Relaxed surfaces of Al2MnB (Pmmm)

Miller indices refer to the conventional cell with roughly a = 2.9 Å, b = 2.9 Å, c = 23.2 Å. A slab's termination, or an adsorbate's site, needn't be the most stable one. Unless it was free, the lattice is the bulk crystal's, which may come from another functional.

A (001) slab (16 Al, 8 B and 8 Mn atoms), relaxed in r2SCAN with the first 20 atoms held:
32
Lattice="2.8284 0 0 0 5.5881 0 0 0 36.1518" pbc="T T F"
Mn 1.414 0 12.926
Mn 1.414 2.794 12.926
B 0 1.397 13.613
B 0 4.191 13.613
B 1.414 1.397 14.599
B 1.414 4.191 14.599
Mn 0 0 15.281
Mn 0 2.794 15.281
Al 1.414 1.397 16.974
Al 1.414 4.191 16.974
Al 0 0 19.093
Al 0 2.794 19.093
Al 1.414 1.397 21.212
Al 1.414 4.191 21.212
Mn 0 0 22.905
Mn 0 2.794 22.905
B 1.414 1.397 23.587
B 1.414 4.191 23.587
B 0 1.397 24.573
B 0 4.191 24.573
Al 0 1.397 7.09
Al 0 4.191 7.09
Al 1.414 0 9.155
Al 1.414 2.794 9.155
Al 0 1.397 11.247
Al 0 4.191 11.247
Mn 1.414 0 25.26
Mn 1.414 2.794 25.26
Al 0 1.397 26.935
Al 0 4.191 26.935
Al 1.414 0 28.994
Al 1.414 2.794 28.994

A (001) slab (16 Al, 8 B and 8 Mn atoms), relaxed in r2SCAN with the first 16 atoms held:
32
Lattice="2.8284 0 0 0 5.5881 0 0 0 36.11" pbc="T T F"
Al 0 1.397 13.285
Al 0 4.191 13.285
Mn 1.414 0 14.96
Mn 1.414 2.794 14.96
B 0 1.397 15.647
B 0 4.191 15.647
B 1.414 1.397 16.634
B 1.414 4.191 16.634
Mn 0 0 17.315
Mn 0 2.794 17.315
Al 1.414 1.397 19.008
Al 1.414 4.191 19.008
Al 0 0 21.127
Al 0 2.794 21.127
Al 1.414 1.397 23.247
Al 1.414 4.191 23.247
Al 1.414 0 7.068
Al 1.414 2.794 7.068
Al 0 1.397 9.122
Al 0 4.191 9.122
Al 1.414 0 11.195
Al 1.414 2.794 11.195
Mn 0 0 24.94
Mn 0 2.794 24.94
B 1.414 1.397 25.645
B 1.414 4.191 25.645
B 0 1.397 26.618
B 0 4.191 26.618
Mn 1.414 0 27.34
Mn 1.414 2.794 27.34
Al 0 1.397 28.988
Al 0 4.191 28.988
